Relaxed surfaces of TaC2Ti2PtBi (P2/m)

Miller indices refer to the conventional cell with roughly a = 5.5 Å, b = 3.2 Å, c = 11.9 Å, beta = 102.5°. A slab's termination, or an adsorbate's site, needn't be the most stable one. Unless it was free, the lattice is the bulk crystal's, which may come from another functional.

A (001) slab (2 Bi, 4 C, 2 Pt, 2 Ta and 4 Ti atoms), relaxed in r2SCAN:
14
Lattice="3.1454 0 0 0 5.4003 0 0 0 24.6208" pbc="T T F"
Bi 1.573 2.703 7.447
Pt 0 5.373 7.94
Ti 0 1.783 9.924
Ti 1.573 4.512 9.901
C 1.573 0.897 10.988
C 0 3.591 10.98
Ta 0 0 12.31
Ta 1.573 2.7 12.31
C 0 1.809 13.64
C 1.573 4.503 13.633
Ti 1.573 0.888 14.719
Ti 0 3.617 14.697
Pt 0 0.027 16.681
Bi 1.573 2.697 17.174
